Relaxed surfaces of Rb3SbSe3 (P213)

Miller indices refer to the conventional cell with roughly a = 10.2 Å. A slab's termination, or an adsorbate's site, needn't be the most stable one. Unless it was free, the lattice is the bulk crystal's, which may come from another functional.

A (100) slab (24 Rb, 8 Sb and 24 Se atoms), relaxed in r2SCAN+rVV10:
56
Lattice="10.0947 0 0 0 10.0947 0 0 0 35.353" pbc="T T F"
Rb 3.043 3.533 7.93
Se 6.167 5.004 7.947
Rb 7.071 1.735 8.117
Se 0.084 2.298 9.135
Rb 9.192 5.826 9.553
Sb 0.346 9.914 9.817
Se 8.01 9.099 9.947
Se 2.95 6.048 10.109
Sb 5.353 5.119 10.338
Se 4.959 2.592 10.806
Rb 4.335 9.199 10.945
Rb 1.852 3.218 11.941
Rb 8.122 1.91 11.951
Se 1.011 10.077 12.302
Se 9.016 5.002 13.033
Rb 1.871 6.928 13.232
Rb 8.249 8.3 13.287
Se 4.994 7.926 14.15
Rb 5.731 4.306 14.347
Sb 4.715 0.29 14.881
Se 7.162 1.061 15.086
Se 2.152 4.03 15.204
Sb 9.794 4.774 15.477
Rb 0.733 0.764 15.881
Se 10.055 7.235 16.183
Rb 3.213 6.883 16.998
Rb 6.939 8.215 17.039
Se 4 0.043 17.341
Se 6.095 5.09 18.012
Rb 3.156 3.168 18.314
Rb 6.882 1.835 18.356
Se 0.04 2.187 19.17
Rb 9.362 5.811 19.472
Sb 0.301 9.822 19.876
Se 7.942 9.077 20.149
Se 2.932 6.109 20.267
Sb 5.38 5.338 20.472
Rb 4.364 9.353 21.006
Se 5.101 2.879 21.203
Rb 8.224 1.881 22.121
Rb 1.845 3.252 22.066
Se 1.078 10.05 22.32
Se 9.084 5.029 23.051
Rb 1.973 6.957 23.402
Rb 8.243 8.265 23.412
Rb 5.76 4.152 24.408
Se 5.136 7.639 24.547
Sb 4.742 0.072 25.015
Se 7.145 1.001 25.244
Se 2.085 4.052 25.406
Sb 9.749 4.867 25.536
Rb 0.903 0.778 25.8
Se 10.011 7.346 26.218
Rb 3.024 6.783 27.236
Rb 7.051 8.58 27.423
Se 3.928 10.052 27.406

A (110) slab (24 Rb, 8 Sb and 24 Se atoms), relaxed in r2SCAN+rVV10 with the first 22 atoms held:
56
Lattice="10.0947 0 0 0 14.2761 0 0 0 29.7073" pbc="T T F"
Rb 8.203 3.569 12.175
Se 5.084 4.875 12.284
Sb 4.752 0.418 13.069
Rb 1.821 4.563 13.069
Rb 9.354 8.185 13.069
Rb 6.939 11.601 13.069
Sb 5.343 7.138 13.487
Se 7.203 0.765 13.782
Se 2.892 7.851 13.834
Rb 0.74 0 14.116
Se 4.003 12.778 14.619
Se 9.05 5.067 15.088
Rb 5.788 3.569 15.591
Se 2.155 2.804 15.926
Se 7.939 9.994 15.874
Sb 0.296 10.707 16.22
Sb 9.799 3.151 16.638
Rb 1.891 6.244 16.638
Rb 4.307 9.66 16.638
Rb 6.868 13.283 16.638
Se 0.037 12.97 17.424
Rb 3.156 0 17.532
Se 8.845 11.743 8.102
Rb 5.651 10.845 8.785
Se 7.77 3.027 8.85
Se 2.298 10.089 8.875
Sb 0.159 3.598 9.089
Rb 1.67 13.339 9.126
Rb 7.202 6.342 9.299
Sb 9.94 10.113 9.686
Rb 4.428 2.509 9.939
Rb 3.078 7.198 10.348
Se 0.081 5.792 10.438
Rb 8.266 14.239 10.38
Se 4.922 13.507 10.785
Se 1.038 1.96 10.897
Se 6.075 8.649 11.518
Se 10.086 11.565 11.855
Rb 3.189 10.751 12.125
Rb 8.236 7.094 17.583
Se 5.039 6.28 17.852
Se 1.028 9.196 18.189
Se 6.085 1.609 18.811
Se 9.97 4.338 18.922
Rb 3.219 3.606 19.327
Se 5.128 12.053 19.27
Rb 8.126 10.647 19.359
Rb 9.475 1.06 19.768
Sb 4.893 7.732 20.021
Rb 2.154 11.503 20.408
Rb 6.717 4.506 20.581
Sb 5.206 14.247 20.618
Se 7.345 7.757 20.832
Se 2.723 0.542 20.857
Rb 0.604 7 20.922
Se 3.798 6.102 21.606

A (210) slab (36 Rb, 12 Sb and 36 Se atoms), relaxed in r2SCAN+rVV10 with the first 42 atoms held:
84
Lattice="10.0947 0 0 0 22.5725 0 0 0 31.3449" pbc="T T F"
Se 6.092 4.202 12.484
Se 7.939 13.109 12.465
Rb 1.821 22.386 12.601
Sb 0.296 13.676 13.018
Rb 4.307 12.55 13.084
Rb 8.274 9.843 13.229
Se 5.011 8.999 13.277
Rb 3.226 5.957 13.601
Se 10.058 6.801 13.553
Rb 9.354 3.251 13.746
Sb 5.343 2.125 13.812
Rb 6.868 15.987 14.23
Se 1.045 11.599 14.346
Se 2.892 2.691 14.366
Rb 5.788 20.646 14.679
Se 9.05 22.227 14.676
Rb 6.939 6.491 14.827
Se 2.155 19.815 14.755
Se 0.037 15.442 14.876
Rb 3.156 16.647 15.392
Sb 9.799 19.918 15.54
Sb 4.752 9.426 15.805
Rb 8.203 12.698 15.953
Rb 1.891 0.28 16.518
Se 5.084 13.903 16.469
Se 7.203 9.529 16.59
Se 4.003 7.118 16.669
Rb 0.74 8.698 16.666
Se 7.939 4.08 16.979
Se 6.092 17.745 16.999
Rb 1.821 13.357 17.115
Sb 0.296 4.647 17.533
Rb 4.307 3.521 17.599
Rb 8.274 0.814 17.744
Se 5.011 22.543 17.792
Rb 3.226 19.501 18.116
Se 10.058 20.345 18.067
Sb 5.343 15.668 18.327
Rb 9.354 16.794 18.261
Rb 6.868 6.958 18.744
Se 1.045 2.57 18.861
Se 2.892 16.235 18.88
Se 7.734 22.163 8.158
Rb 8.366 18.913 8.406
Sb 0.121 0.066 8.615
Se 5.118 17.83 8.704
Rb 4.272 21.119 8.903
Rb 7.065 2.515 9.689
Se 0.966 20.502 9.803
Se 8.895 8.359 10.143
Rb 6.677 15.128 10.056
Se 2.333 6.436 10.311
Rb 5.746 7.115 10.53
Se 10.079 1.735 10.576
Rb 2.992 3.182 10.846
Sb 9.945 6.23 11.012
Sb 5.015 18.223 11.201
Rb 8.154 21.499 11.513
Rb 1.698 9.377 11.732
Se 7.537 18.14 11.768
Se 5.092 0.446 11.869
Se 4.083 15.988 12.102
Rb 0.948 17.758 12.162
Rb 5.995 11.587 19.183
Se 9.13 13.356 19.242
Se 0.045 6.326 19.476
Se 2.489 11.205 19.577
Rb 6.745 19.967 19.613
Rb 3.107 7.845 19.832
Sb 10.062 11.122 20.144
Sb 4.898 0.542 20.333
Rb 8.039 3.589 20.499
Se 5.032 5.036 20.769
Rb 0.698 22.23 20.815
Se 7.38 0.335 21.034
Se 3.848 20.985 21.201
Rb 1.63 14.216 21.289
Se 6.013 8.842 21.542
Rb 2.018 4.256 21.656
Rb 9.32 8.225 22.442
Se 0.071 11.515 22.64
Sb 5.168 6.705 22.73
Rb 3.318 10.431 22.939
Se 2.687 7.181 23.187

A (201) slab (36 Rb, 12 Sb and 36 Se atoms), relaxed in r2SCAN+rVV10 with the first 40 atoms held:
84
Lattice="10.0947 0 0 0 22.5725 0 0 0 30.9826" pbc="T T F"
Sb 9.799 8.632 12.238
Rb 8.203 16.647 12.386
Se 5.011 12.083 12.465
Sb 5.343 20.448 12.502
Se 2.892 21.233 12.605
Rb 1.821 17.872 12.92
Rb 6.868 4.701 13.548
Se 7.939 1.339 13.863
Sb 0.296 2.125 13.966
Se 10.058 10.49 14.004
Rb 3.156 5.926 14.082
Sb 4.752 13.94 14.23
Se 0.037 4.652 14.392
Rb 3.226 9.843 14.549
Rb 4.307 1.264 14.694
Se 6.092 7.769 14.708
Se 9.05 18.989 14.676
Se 7.203 14.494 14.797
Rb 6.939 11.006 15.209
Rb 0.74 13.875 15.356
Rb 5.788 17.727 15.627
Rb 1.891 20.596 15.774
Se 2.155 17.107 16.186
Se 1.045 1.26 16.274
Rb 9.354 7.765 16.289
Se 4.003 12.612 16.307
Rb 8.274 21.758 16.434
Se 5.084 4.377 16.59
Sb 9.799 17.661 16.752
Rb 8.203 3.103 16.9
Sb 5.343 6.904 17.017
Se 5.011 21.112 16.979
Se 2.892 7.69 17.12
Rb 1.821 4.328 17.434
Rb 6.868 13.73 18.063
Se 7.939 10.368 18.377
Sb 0.296 11.154 18.48
Se 10.058 19.519 18.518
Rb 3.156 14.955 18.597
Sb 4.752 0.397 18.745
Se 4.942 3.015 8.082
Rb 7.113 18.441 8.853
Se 7.821 15.188 9.351
Sb 0.184 15.85 9.386
Rb 3.13 19.592 9.561
Sb 4.842 4.865 9.765
Se 0.069 18.38 10.033
Rb 3.292 1.019 10.073
Se 8.954 9.86 10.215
Se 6.064 21.364 10.226
Se 7.306 5.385 10.323
Rb 7.108 2.07 10.483
Rb 4.494 14.873 10.558
Rb 0.733 5.245 10.884
Rb 1.825 11.395 10.894
Rb 5.916 8.406 11.105
Se 1.082 14.802 11.572
Se 2.204 8.183 11.674
Rb 8.316 12.704 11.793
Se 4.023 3.552 11.914
Se 5.083 17.954 11.861
Rb 9.221 21.169 12.106
Rb 4.174 10.432 18.877
Se 9.07 5.477 19.069
Se 0.035 13.648 19.122
Rb 3.268 18.897 19.189
Se 7.252 0.846 19.308
Se 6.13 16.8 19.41
Rb 0.868 0.623 19.878
Rb 5.781 3.784 20.099
Rb 6.872 20.207 20.088
Rb 9.541 16.728 20.425
Rb 2.06 6.959 20.5
Se 2.259 3.644 20.66
Se 1.017 10.238 20.757
Se 3.906 21.741 20.767
Rb 8.339 8.01 20.91
Se 5.117 13.222 20.95
Sb 9.889 4.164 21.218
Rb 8.177 12.009 21.422
Sb 5.231 15.751 21.597
Se 2.773 16.414 21.632
Rb 2.065 13.16 22.13
Se 9.99 6.014 22.901

A (211) slab (36 Rb, 12 Sb and 36 Se atoms), relaxed in r2SCAN+rVV10 with the first 39 atoms held:
84
Lattice="14.2761 0 0 0 17.4846 0 0 0 30.0829" pbc="T T F"
Se 2.783 12.702 12.623
Se 4.334 16.397 12.695
Rb 0.994 6.88 12.834
Rb 6.091 11.229 12.803
Rb 0.894 15.663 12.891
Se 2.263 3.577 12.984
Se 12.257 13.95 13.065
Sb 6.72 2.743 13.166
Se 4.282 8.122 13.267
Se 8.636 1.045 13.45
Se 12.726 4.74 13.395
Se 9.209 9.405 13.72
Sb 0 2.743 13.891
Rb 7.138 15.663 14.44
Rb 7.138 6.88 14.555
Rb 0 11.229 14.616
Rb 9.714 12.708 14.894
Rb 11.754 17.057 14.864
Rb 9.813 4.006 14.952
Sb 11.125 8.572 15.227
Rb 3.569 1.282 15.468
Rb 3.569 5.466 15.468
Sb 3.569 9.255 15.468
Rb 3.569 14.33 15.468
Se 6.373 3.577 15.579
Se 1.306 8.122 15.952
Se 6.425 12.702 16.21
Se 0.786 16.397 16.192
Se 9.922 6.874 16.745
Se 11.472 10.569 16.817
Rb 13.229 5.401 16.924
Rb 8.132 1.051 16.955
Rb 8.032 9.834 17.013
Se 9.401 15.233 17.105
Se 5.119 8.122 17.186
Sb 13.858 14.4 17.287
Se 11.42 2.294 17.388
Se 5.588 16.397 17.517
Se 1.498 12.702 17.571
Se 13.348 10.574 8.465
Se 1.323 7.193 9.461
Sb 13.254 8.333 9.6
Rb 13.332 13.948 9.598
Se 2.143 15.296 9.596
Se 10.649 16.128 9.829
Rb 1.916 10.412 10.317
Rb 14.202 4.243 10.354
Rb 7.143 16.453 10.508
Rb 2.549 0.923 10.777
Rb 10.538 2.03 10.999
Rb 4.445 5.654 11.068
Rb 10.85 11.371 11.082
Sb 3.956 14.383 11.089
Se 8.35 13.605 11.849
Se 7.88 4.68 11.923
Rb 10.604 6.905 11.865
Se 13.614 1.151 12.008
Se 13.161 9.17 12.041
Sb 10.245 15.331 12.185
Se 1.908 3.674 17.801
Sb 7.126 14.43 18.001
Rb 7.093 5.175 18.545
Rb 14.236 9.803 18.481
Rb 4.221 11.122 18.676
Rb 14.254 1.096 18.795
Sb 3.946 2.78 19.1
Rb 2.637 6.939 19.129
Rb 2.675 15.785 19.118
Rb 11.036 12.866 19.244
Sb 10.783 3.52 19.604
Se 13.507 15.237 19.681
Rb 10.631 17.27 19.821
Rb 10.782 7.888 19.923
Se 8.481 2.449 20.021
Se 13.803 6.863 20.292
Se 4.505 4.702 20.698
Se 2.919 1.171 20.806
Se 2.181 9.771 21.086
Se 12.25 2.363 21.278
Se 12.445 10.471 21.346
Rb 1.014 3.991 21.43
Rb 0.633 12.685 21.375
Sb 14.273 8.738 21.994
Rb 5.976 2.084 22.139

A (301) slab (48 Rb, 16 Sb and 48 Se atoms), relaxed in r2SCAN+rVV10 with the first 60 atoms held:
112
Lattice="10.0947 0 0 0 31.9224 0 0 0 31.4932" pbc="T T F"
Rb 9.354 0.936 12.347
Se 9.05 21.396 12.354
Sb 4.752 16.335 12.628
Se 10.058 12.887 12.891
Se 7.203 16.964 13.11
Se 5.084 29.547 13.124
Sb 5.343 0.187 13.189
Se 2.892 0.979 13.18
Rb 1.891 23.142 13.215
Rb 6.868 7.092 13.259
Se 1.045 26.418 13.252
Rb 3.226 12.325 13.522
Rb 5.788 20.281 13.474
Rb 3.156 8.38 13.614
Rb 8.203 28.33 13.611
Rb 8.274 24.386 13.703
Rb 0.74 16.429 13.751
Se 7.939 3.809 14.046
Sb 0.296 4.601 14.037
Se 6.092 10.293 13.974
Rb 6.939 13.569 14.011
Rb 1.821 29.619 13.967
Se 0.037 7.164 14.102
Se 2.155 19.747 14.115
Se 5.011 23.823 14.334
Sb 9.799 20.375 14.598
Rb 4.307 3.852 14.879
Se 4.003 15.314 14.871
Rb 9.354 10.513 15.539
Se 9.05 30.973 15.547
Sb 4.752 25.912 15.82
Se 10.058 22.464 16.083
Se 5.084 7.202 16.316
Se 7.203 26.54 16.302
Rb 1.891 0.796 16.407
Se 1.045 4.072 16.444
Sb 5.343 9.764 16.381
Se 2.892 10.556 16.372
Rb 6.868 16.669 16.451
Rb 3.226 21.901 16.714
Rb 5.788 29.858 16.667
Rb 8.203 5.985 16.803
Rb 3.156 17.957 16.807
Rb 8.274 2.04 16.896
Rb 0.74 26.006 16.943
Rb 1.821 7.273 17.159
Se 7.939 13.386 17.238
Sb 0.296 14.178 17.229
Se 6.092 19.87 17.166
Rb 6.939 23.145 17.203
Se 0.037 16.74 17.294
Se 2.155 29.324 17.308
Se 5.011 1.478 17.527
Sb 9.799 29.952 17.79
Rb 4.307 13.429 18.071
Se 4.003 24.891 18.063
Se 9.05 8.627 18.739
Rb 9.354 20.09 18.731
Sb 4.752 3.566 19.012
Se 10.058 0.118 19.276
Se 4.945 4.665 8.067
Se 9.046 11.932 9.201
Sb 4.839 6.735 9.477
Rb 2.053 13.242 9.544
Rb 7.135 29.519 9.91
Se 7.306 7.318 9.962
Rb 3.317 2.938 10.311
Rb 6.025 10.482 10.35
Rb 8.105 14.867 10.523
Rb 3.187 30.753 10.459
Rb 7.049 4.058 10.627
Rb 0.723 7.238 10.573
Se 6.061 0.685 10.77
Se 2.232 10.254 10.877
Se 7.843 26.387 10.865
Sb 0.215 27.015 10.866
Se 0.117 29.622 10.995
Se 4.922 14.223 11.167
Sb 9.845 10.845 11.341
Se 4.019 5.72 11.782
Rb 4.482 26.351 12.113
Se 5.143 16.648 19.419
Se 7.254 4.088 19.503
Se 1.026 13.699 19.65
Sb 5.374 19.242 19.552
Se 2.936 20.013 19.643
Rb 6.924 26.232 19.662
Rb 2.029 10.332 19.8
Rb 5.786 7.102 19.903
Rb 8.233 15.546 19.949
Rb 3.155 27.489 19.972
Rb 3.259 31.498 20.049
Rb 0.879 3.965 20.133
Rb 8.399 11.454 20.152
Se 7.912 22.828 20.443
Sb 0.273 23.646 20.447
Se 2.287 7.081 20.459
Rb 2.054 16.849 20.459
Se 6.113 29.457 20.494
Rb 6.873 0.99 20.715
Se 0.022 26.216 20.723
Sb 9.938 7.67 21.037
Rb 4.17 22.972 21.083
Se 3.912 2.636 21.187
Rb 9.521 29.449 21.541
Se 10.079 9.768 22.399
Se 5.176 26.129 22.57
Se 1.075 23.031 22.765
Sb 5.236 28.718 22.824
Se 2.768 29.351 22.765
Rb 8.115 24.522 23.289
Rb 2.044 26.162 23.636

A (110) slab (24 Rb, 8 Sb and 24 Se atoms), relaxed in r2SCAN+rVV10 with the first 28 atoms held:
56
Lattice="10.0947 0 0 0 14.2761 0 0 0 31.6512" pbc="T T F"
Se 6.092 1.55 12.543
Se 10.058 4.355 12.735
Rb 3.226 3.569 13.047
Rb 8.203 10.707 13.147
Se 5.084 12.013 13.256
Rb 9.354 1.047 14.041
Rb 6.939 4.463 14.041
Sb 4.752 7.556 14.041
Rb 1.821 11.701 14.041
Sb 5.343 0 14.459
Se 2.892 0.713 14.806
Se 7.203 7.903 14.754
Rb 0.74 7.138 15.088
Se 4.003 5.64 15.591
Se 9.05 12.205 16.06
Rb 5.788 10.707 16.563
Se 7.939 2.856 16.846
Se 2.155 9.943 16.898
Sb 0.296 3.569 17.192
Rb 4.307 2.522 17.61
Rb 6.868 6.144 17.61
Sb 9.799 10.289 17.61
Rb 1.891 13.382 17.61
Se 0.037 5.832 18.396
Rb 3.156 7.138 18.504
Rb 8.274 0 18.604
Se 5.011 13.491 18.916
Se 1.045 2.019 19.108
Rb 0.827 3.128 6.88
Se 9.003 4.775 8.86
Se 2.14 2.778 9.782
Se 7.736 10.216 9.777
Sb 0.134 10.755 10.013
Rb 1.829 6.125 10.328
Rb 7.138 13.518 10.401
Sb 9.767 3.016 10.547
Rb 4.424 9.634 10.957
Rb 8.207 7.077 11.245
Se 0.103 12.955 11.35
Rb 3.148 0.045 11.363
Se 4.943 6.362 11.793
Se 0.997 9.109 11.816
Se 6.044 8.736 19.835
Se 9.99 11.483 19.858
Rb 8.195 3.524 20.288
Se 5.151 4.89 20.301
Rb 3.16 10.768 20.406
Rb 9.472 8.212 20.694
Sb 4.72 0.553 21.105
Rb 2.09 4.327 21.25
Rb 6.876 11.72 21.323
Sb 5.181 7.09 21.638
Se 7.187 0.791 21.869
Se 2.689 7.629 21.874
Se 3.956 13.07 22.791
Rb 5.874 0.441 24.771

A (210) slab (36 Rb, 12 Sb and 36 Se atoms), relaxed in r2SCAN+rVV10 with the first 30 atoms held:
84
Lattice="10.0947 0 0 0 22.5725 0 0 0 29.1789" pbc="T T F"
Sb 9.799 15.404 12.2
Sb 4.752 4.911 12.465
Rb 8.203 8.183 12.613
Se 5.084 9.388 13.129
Rb 1.891 18.338 13.178
Se 4.003 2.603 13.329
Rb 0.74 4.183 13.325
Se 7.203 5.014 13.25
Se 7.939 22.138 13.639
Se 6.092 13.231 13.658
Rb 1.821 8.843 13.775
Sb 0.296 0.132 14.193
Rb 4.307 21.579 14.258
Rb 8.274 18.872 14.403
Se 5.011 18.028 14.452
Se 10.058 15.83 14.727
Rb 3.226 14.986 14.776
Rb 9.354 12.28 14.921
Sb 5.343 11.154 14.986
Rb 6.868 2.443 15.404
Se 2.892 11.721 15.54
Se 1.045 20.628 15.521
Se 9.05 8.683 15.85
Se 2.155 6.272 15.929
Rb 5.788 7.103 15.853
Rb 6.939 15.52 16.001
Se 0.037 1.898 16.05
Rb 3.156 3.103 16.566
Sb 9.799 6.375 16.714
Sb 4.752 18.455 16.979
Sb 5.704 15.135 7.698
Rb 8.017 18.395 8.139
Se 4.896 17.647 8.494
Rb 1.866 4.626 8.678
Se 8.029 14.944 8.654
Rb 0.891 13.205 8.967
Se 4.388 13.497 9.048
Se 7.808 8.694 9.245
Rb 1.695 17.615 9.19
Se 6.463 21.319 9.301
Sb 0.164 9.248 9.606
Se 4.996 4.453 9.935
Rb 8.312 5.277 9.921
Rb 4.521 7.909 10.129
Rb 3.271 1.261 10.29
Se 0.122 2.449 10.319
Rb 7.092 11.912 10.519
Sb 5.252 19.533 10.555
Se 2.892 20.454 10.736
Rb 9.678 21.69 10.66
Se 1.099 7.169 10.804
Rb 7.056 1.909 11.288
Se 9.097 17.764 11.338
Se 2.137 15.275 11.449
Se 0.1 10.973 11.539
Rb 5.902 15.931 11.459
Rb 3.269 12.133 12.023
Rb 8.316 21.726 17.156
Se 5.147 0.313 17.639
Rb 0.854 17.928 17.72
Se 7.184 18.584 17.73
Se 4.05 16.094 17.841
Rb 2.009 9.377 17.891
Se 6.146 4.117 18.375
Se 7.939 13.404 18.443
Rb 4.631 12.168 18.519
Sb 0.204 14.325 18.624
Rb 2.044 21.946 18.66
Se 5.169 8.838 18.86
Rb 8.318 10.026 18.889
Rb 9.568 3.377 19.05
Se 10.043 6.834 19.244
Rb 3.265 6.009 19.258
Sb 5.212 2.038 19.573
Se 2.761 2.592 19.934
Se 1.416 12.54 19.878
Rb 6.742 16.243 19.989
Se 9.435 20.362 20.131
Rb 5.938 20.654 20.212
Rb 6.913 6.66 20.501
Se 2.982 18.915 20.525
Se 9.943 16.212 20.685
Rb 2.97 15.463 21.04
Sb 0.657 18.724 21.481

A (301) slab (48 Rb, 16 Sb and 48 Se atoms), relaxed in r2SCAN+rVV10 with the first 34 atoms held:
112
Lattice="10.0947 0 0 0 31.9224 0 0 0 28.6657" pbc="T T F"
Sb 9.799 23.568 12.126
Rb 4.307 7.044 12.407
Se 4.003 18.507 12.399
Se 9.05 2.243 13.074
Rb 9.354 13.705 13.067
Sb 4.752 29.104 13.348
Se 10.058 25.656 13.611
Se 5.084 10.394 13.844
Se 7.203 29.733 13.83
Rb 1.891 3.989 13.935
Sb 5.343 12.956 13.909
Se 2.892 13.748 13.9
Se 1.045 7.264 13.972
Rb 6.868 19.861 13.979
Rb 5.788 1.128 14.194
Rb 3.226 25.094 14.242
Rb 8.203 9.177 14.331
Rb 3.156 21.149 14.334
Rb 8.274 5.233 14.423
Rb 0.74 29.198 14.471
Rb 1.821 10.465 14.687
Se 6.092 23.062 14.694
Rb 6.939 26.338 14.731
Se 2.155 0.594 14.835
Se 7.939 16.578 14.766
Sb 0.296 17.37 14.757
Se 0.037 19.932 14.822
Se 5.011 4.67 15.054
Sb 9.799 1.222 15.318
Rb 4.307 16.621 15.599
Se 4.003 28.083 15.591
Se 9.05 11.82 16.267
Rb 9.354 23.282 16.259
Sb 4.752 6.759 16.54
Rb 3.64 1.77 8.009
Rb 7.868 17.585 8.017
Se 0.41 0.772 8.348
Rb 1.124 9.771 8.348
Se 1.806 13.222 8.322
Se 7.889 29.541 8.328
Sb 0.259 30.144 8.266
Rb 5.393 6.176 8.618
Se 4.682 17.693 8.626
Se 6.661 3.116 8.843
Rb 9.992 21.902 8.756
Sb 9.688 13.738 9.22
Se 3.942 8.882 9.508
Rb 4.566 29.525 9.534
Rb 9.684 3.974 10.05
Se 8.881 24.621 9.978
Sb 4.849 19.638 10.204
Se 9.884 15.992 10.315
Se 3.122 4.192 10.495
Se 7.461 19.973 10.465
Rb 1.84 26.213 10.545
Rb 8.035 0.056 10.605
Se 1.141 29.472 10.631
Rb 6.768 10.176 10.654
Rb 3.181 15.484 10.763
Se 4.796 0.585 11.04
Sb 5.399 3.079 11.048
Rb 3.166 11.582 11.135
Rb 5.875 23.444 11.211
Rb 8.289 27.753 11.168
Se 8.004 6.98 11.432
Se 2.073 22.799 11.356
Rb 1.614 0.73 11.53
Se 6.105 13.445 11.526
Sb 0.322 7.848 11.557
Se 10.051 10.43 11.649
Rb 6.785 16.702 11.609
Rb 0.757 19.326 11.598
Se 4.987 26.946 11.874
Se 10.034 3.381 16.792
Se 5.004 19.896 17.016
Rb 5.804 11 17.068
Rb 1.738 13.624 17.057
Se 1.058 16.881 17.14
Sb 5.369 22.479 17.109
Rb 6.661 29.596 17.136
Se 2.956 23.346 17.234
Se 7.12 7.527 17.31
Rb 3.242 2.573 17.498
Rb 0.828 6.883 17.454
Rb 8.213 18.744 17.531
Sb 0.352 27.247 17.618
Se 9.843 29.742 17.625
Rb 8.228 14.842 17.903
Se 6.188 0.854 18.034
Rb 1.721 20.15 18.012
Rb 6.888 4.113 18.121
Rb 2.988 30.27 18.061
Se 2.413 10.354 18.201
Se 8.17 26.134 18.171
Se 4.837 14.334 18.35
Sb 9.897 10.689 18.461
Rb 4.636 26.353 18.616
Se 3.834 5.705 18.687
Rb 9.613 0.801 19.132
Se 8.989 21.445 19.158
Sb 4.64 16.588 19.445
Se 1.614 27.21 19.823
Rb 4.945 8.424 19.91
Se 9.73 12.633 20.04
Rb 0.345 24.15 20.047
Se 2.842 0.785 20.338
Se 6.853 17.104 20.344
Rb 6.172 20.555 20.318
Se 5.458 29.554 20.318
Sb 5.306 0.182 20.4
Rb 2.82 12.741 20.649
Rb 8.687 28.556 20.656

A (301) slab (48 Rb, 16 Sb and 48 Se atoms), relaxed in r2SCAN+rVV10 with the first 34 atoms held:
112
Lattice="10.0947 0 0 0 31.9224 0 0 0 28.6657" pbc="T T F"
Sb 9.799 23.568 12.126
Rb 4.307 7.044 12.407
Se 4.003 18.507 12.399
Se 9.05 2.243 13.074
Rb 9.354 13.705 13.067
Sb 4.752 29.104 13.348
Se 10.058 25.656 13.611
Se 5.084 10.394 13.844
Se 7.203 29.733 13.83
Rb 1.891 3.989 13.935
Sb 5.343 12.956 13.909
Se 2.892 13.748 13.9
Se 1.045 7.264 13.972
Rb 6.868 19.861 13.979
Rb 5.788 1.128 14.194
Rb 3.226 25.094 14.242
Rb 8.203 9.177 14.331
Rb 3.156 21.149 14.334
Rb 8.274 5.233 14.423
Rb 0.74 29.198 14.471
Rb 1.821 10.465 14.687
Se 6.092 23.062 14.694
Rb 6.939 26.338 14.731
Se 2.155 0.594 14.835
Se 7.939 16.578 14.766
Sb 0.296 17.37 14.757
Se 0.037 19.932 14.822
Se 5.011 4.67 15.054
Sb 9.799 1.222 15.318
Rb 4.307 16.621 15.599
Se 4.003 28.083 15.591
Se 9.05 11.82 16.267
Rb 9.354 23.282 16.259
Sb 4.752 6.759 16.54
Rb 3.648 1.78 8.006
Rb 7.878 17.608 8.021
Se 0.416 0.772 8.344
Se 1.775 13.264 8.348
Se 7.892 29.545 8.326
Sb 0.26 30.146 8.268
Rb 1.117 9.825 8.357
Rb 5.44 6.187 8.647
Se 4.689 17.702 8.625
Se 6.673 3.11 8.847
Rb 9.992 21.9 8.755
Sb 9.642 13.858 9.179
Se 3.935 8.881 9.511
Rb 4.564 29.524 9.534
Se 8.883 24.623 9.978
Rb 9.691 3.985 10.056
Sb 4.843 19.645 10.206
Se 9.896 16.07 10.349
Se 3.134 4.193 10.493
Se 7.45 19.997 10.47
Rb 1.841 26.21 10.545
Rb 8.039 0.057 10.609
Se 1.14 29.474 10.631
Rb 6.769 10.182 10.665
Rb 3.177 15.496 10.763
Se 4.799 0.581 11.038
Sb 5.406 3.075 11.049
Rb 3.156 11.599 11.13
Rb 5.881 23.429 11.211
Rb 8.289 27.749 11.17
Se 7.996 6.973 11.434
Se 2.073 22.805 11.357
Rb 1.618 0.735 11.53
Se 6.105 13.446 11.525
Sb 0.319 7.839 11.556
Rb 6.782 16.709 11.606
Rb 0.757 19.334 11.598
Se 10.053 10.41 11.653
Se 4.987 26.949 11.873
Se 10.034 3.378 16.793
Se 5.006 19.916 17.012
Rb 5.805 10.992 17.068
Rb 1.735 13.618 17.06
Se 1.057 16.88 17.14
Sb 5.366 22.488 17.11
Rb 6.665 29.591 17.136
Se 2.948 23.353 17.232
Se 7.12 7.522 17.308
Rb 3.241 2.577 17.496
Rb 0.834 6.897 17.455
Rb 8.204 18.728 17.536
Sb 0.359 27.251 17.617
Se 9.846 29.745 17.628
Rb 8.224 14.83 17.903
Se 6.188 0.852 18.035
Rb 1.722 20.144 18.001
Rb 6.888 4.116 18.121
Rb 2.992 30.269 18.057
Se 2.403 10.329 18.196
Se 8.181 26.133 18.173
Se 4.848 14.256 18.317
Sb 9.89 10.681 18.46
Rb 4.644 26.341 18.61
Se 3.836 5.703 18.688
Rb 9.612 0.802 19.131
Se 8.983 21.445 19.155
Sb 4.595 16.468 19.487
Se 1.626 27.217 19.819
Rb 4.945 8.426 19.911
Se 9.737 12.624 20.041
Rb 0.393 24.139 20.019
Se 2.844 0.782 20.34
Se 6.822 17.062 20.318
Rb 6.164 20.501 20.308
Se 5.464 29.554 20.321
Sb 5.308 0.18 20.398
Rb 2.831 12.718 20.645
Rb 8.696 28.546 20.659
